Relaxed surfaces of Bi2Ba6O11 (P1)

Miller indices refer to the conventional cell with roughly a = 6.2 Å, b = 12.4 Å, c = 6.4 Å, alpha = 119.4°, beta = 60.5°, gamma = 90.3°. A slab's termination, or an adsorbate's site, needn't be the most stable one. Unless it was free, the lattice is the bulk crystal's, which may come from another functional.

A (1-21) slab (36 Ba, 12 Bi and 66 O atoms), relaxed in r2SCAN with the first 40 atoms held:
114
Lattice="12.6696 0 0 -0.5872 12.6579 0 0 0 29.0061" pbc="T T F"
O 8.466 2.841 12.302
O 8.172 9.169 12.302
Ba 3.224 6.307 12.694
Ba 2.931 12.636 12.694
Ba 0.238 2.976 12.765
O 2.961 3.503 12.782
Ba -0.055 9.305 12.765
O 2.667 9.831 12.782
Ba 9.139 0.23 12.985
O 6.121 6.032 12.979
Ba 8.845 6.559 12.985
O 5.828 12.361 12.979
Ba 5.894 3.238 13.11
Ba 5.6 9.567 13.11
O 11.18 5.084 13.305
O 10.887 11.413 13.305
O 1.424 0.917 14.177
O 1.131 7.246 14.177
O 11.232 1.438 14.325
O 10.938 7.767 14.325
Ba 9.526 3.335 14.805
Bi 12.191 6.15 14.788
Ba 9.233 9.664 14.805
Bi 11.898 12.479 14.788
O 4.655 1.257 14.88
O 7.609 1.699 14.88
O 4.361 7.586 14.88
O 7.315 8.028 14.88
Bi 6.362 0.015 15.09
O 0.655 4.412 15.111
Bi 6.068 6.344 15.09
O 0.361 10.741 15.111
Ba 2.836 2.977 15.278
O 4.814 4.644 15.312
O 7.797 5.124 15.311
Ba 2.542 9.306 15.278
O 4.52 10.973 15.312
O 7.504 11.453 15.311
O 11.5 6.013 16.704
O 11.206 12.342 16.704
O 5.079 6.419 8.085
Ba 5.207 8.848 8.17
O -0.006 0.414 8.4
O 12.09 6.78 8.37
Ba 10.086 0.002 8.512
Ba 5.578 3.86 8.506
Ba 9.618 6.41 8.452
O 2.651 9.099 8.533
O 2.968 2.94 8.598
Ba -0.029 9.152 8.576
Ba 2.577 0.14 8.847
Ba 0.056 2.895 8.819
Ba 2.58 6.303 8.878
O 8.102 1.834 9.026
O 7.716 8.579 9.013
O 10.568 10.4 9.591
O 10.619 4.314 9.654
O 7.808 4.674 9.816
O 3.904 11.263 10.209
Bi 9.093 3.09 10.345
O 8.08 11.425 10.33
Bi 8.898 9.5 10.425
Ba 6.488 0.126 10.476
O 10.639 1.626 10.531
O 4.278 4.88 10.492
O 1.034 10.828 10.499
O 1.316 4.462 10.556
Ba 6.297 6.613 10.55
Bi 3.031 3.184 10.719
O 9.987 7.688 10.664
Bi 2.739 9.562 10.651
O 1.668 1.518 10.848
O 4.696 1.912 10.819
O 1.396 7.895 10.817
O 4.417 8.297 10.787
Ba 12.121 6.167 10.933
Ba 11.816 12.409 11.007
Ba 6.291 9.536 17.147
O 6.313 0.236 17.182
O 9.366 2.975 17.231
Ba 3.22 6.115 17.215
O 5.911 6.717 17.21
Ba 2.976 12.524 17.169
O 9.148 9.401 17.25
Ba 6.376 3.047 17.352
Ba 12.221 3.257 17.376
O 1.859 1.878 17.541
Ba 11.897 9.833 17.544
Ba 9.322 0.084 17.643
Ba 8.983 6.418 17.596
O 1.615 8.358 17.654
O 1.52 4.562 18.537
O 4.074 10.41 18.464
O 4.322 4.359 18.754
O 4.37 1.551 18.881
Bi 2.815 2.944 19.099
O 7.763 4.587 19.175
Bi 2.562 9.315 19.191
O 7.487 10.899 19.188
Bi 9.324 3.192 19.265
O 10.686 4.734 19.294
O 10.689 8.175 19.328
Bi 9.069 9.527 19.313
O 10.897 1.822 19.367
Ba -0.213 6.367 19.392
O 1.19 10.777 19.386
O 10.412 11.1 19.416
O 7.93 1.707 19.514
O 7.686 8.017 19.485
Ba 5.932 6.232 19.78
Ba 5.651 12.6 19.759
Ba 0.115 0.322 19.882
O 3.325 7.665 19.999
O 1.794 2.172 20.622

A (201) slab (24 Ba, 8 Bi and 44 O atoms), relaxed in r2SCAN with the first 31 atoms held:
76
Lattice="11.0583 0 0 -4.1241 10.2694 0 0 0 27.5086" pbc="T T F"
O 6.241 8.767 11.454
O 4.816 3.558 12.262
O 2.087 6.74 12.261
O 9.299 1.132 12.44
Bi 3.459 5.156 12.371
Ba 7.062 2.293 12.712
Ba -0.134 7.995 12.737
Bi 0 0 12.787
Ba 3.196 1.405 12.779
Ba -0.543 3.772 12.82
Ba 7.474 6.505 12.795
Ba 3.727 8.896 12.777
O -2.355 9.149 13.164
O 2.133 3.919 13.31
O 4.79 6.397 13.294
O 5.526 0.018 13.392
O 0.688 1.482 14.116
O -1.095 6.107 14.275
O 5.942 9.304 14.395
O 8.294 3.616 14.563
O 4.14 1.588 15.37
O 2.745 8.675 15.37
Bi 5.511 0.004 15.48
O 7.228 6.25 15.548
Ba 1.919 2.843 15.845
Ba 4.99 7.411 15.82
Ba 9.526 1.353 15.903
Ba 5.78 3.744 15.885
Bi 8.987 5.117 15.896
Ba 1.125 6.523 15.887
Ba -2.615 8.889 15.928
O 0.381 0.473 8.333
O -1.227 6.565 8.488
O 6.334 9.685 8.461
O 8.18 3.634 8.568
O 4.338 1.561 8.705
O 2.442 8.725 8.924
Ba 1.725 2.343 9.234
Bi 5.436 0.039 9.428
Ba 5.093 7.72 9.378
Ba 5.85 3.806 9.633
Ba -2.528 8.655 9.637
Ba 9.361 1.586 9.678
Bi 8.98 5.144 9.701
Ba 1.045 6.427 9.665
O 7.068 6.255 9.779
O -0.172 3.975 9.961
O 3.553 5.272 10.272
O 6.791 1.095 10.461
O -0.072 9.448 10.599
O 1.038 1.069 11.255
O -1.306 6.45 11.26
O 8.15 4.053 11.381
O -0.322 3.935 16.257
O 3.443 5.145 16.39
O 6.809 1.158 16.585
O 0.083 9.113 16.575
O -1.314 6.464 17.366
O 1.031 0.937 17.458
O 7.987 4.207 17.593
O 6.027 8.967 17.705
O 4.892 3.551 18.443
Bi 3.407 5.069 18.446
Ba 3.537 1.236 18.464
O 1.883 6.55 18.506
Ba 3.38 8.93 18.464
Ba 7.28 6.632 18.616
O 9.378 1.5 18.699
Ba -0.473 3.812 18.718
O 2.071 3.547 18.835
O 4.726 6.571 18.901
Bi 0.03 0.019 19.036
Ba 7.011 2.188 19.029
Ba -0.091 8.082 19.081
O -2.423 8.79 19.103
O 1.442 10.232 19.389

A (001) slab (18 Ba, 6 Bi and 33 O atoms), relaxed in r2SCAN with the first 19 atoms held:
57
Lattice="6.2166 0 0 0.0772 12.3911 0 0 0 28.0735" pbc="T T F"
Ba 6.268 9.438 12.482
Ba 3.144 0.28 12.641
O 5.734 6.751 12.62
O 0.455 12.328 12.713
O 2.782 3.15 13.111
Ba 0.027 2.818 13.173
O 2.638 8.742 13.161
Ba 3.137 6.034 13.313
O 3.702 11.048 14.776
O 4.449 1.48 14.942
O 4.746 4.446 14.919
Bi 3.13 3.102 15.202
Ba 6.185 6.539 15.189
O 0.665 9.28 15.189
Bi 2.753 9.287 15.183
Ba 6.244 12.044 15.199
O 1.502 1.745 15.459
O 1.808 4.742 15.469
O 3.664 7.507 15.591
Ba 3.141 6.011 7.971
O 2.509 3.774 8.148
O 3.674 9.62 8.192
Ba 6.116 9.774 8.327
O 5.89 0.032 8.523
Ba 0.205 2.977 8.622
O 5.628 5.598 8.573
Ba 3.264 12.129 8.787
O 0.5 7.963 10.149
O 1.643 1.365 10.381
O 1.432 10.808 10.39
Ba 3.085 8.899 10.53
Bi 0.025 0.042 10.625
Ba 3.131 3.439 10.616
O 3.707 6.185 10.59
Bi 5.809 6.171 10.581
O 4.713 11.013 10.842
O 4.878 1.608 10.878
O 0.495 4.39 10.997
Ba 3.039 0.22 17.14
Ba 0.055 3.362 17.22
O 3.495 3.003 17.347
O 2.633 9.814 17.274
O 5.903 6.123 17.549
O 5.574 11.689 17.65
Ba 3.133 5.934 17.771
Ba 6.166 9.086 17.804
O 1.11 1.366 18.991
O 1.36 4.636 19.407
O 1.459 7.542 19.452
Bi 6.085 12.338 19.487
Bi 6.152 6.123 19.573
O 4.778 7.699 19.669
O 4.705 4.728 19.901
Ba 3.058 2.922 20.001
Ba 2.988 9.37 19.957
O 4.17 0.449 20.073
O 0.675 10.649 20.155
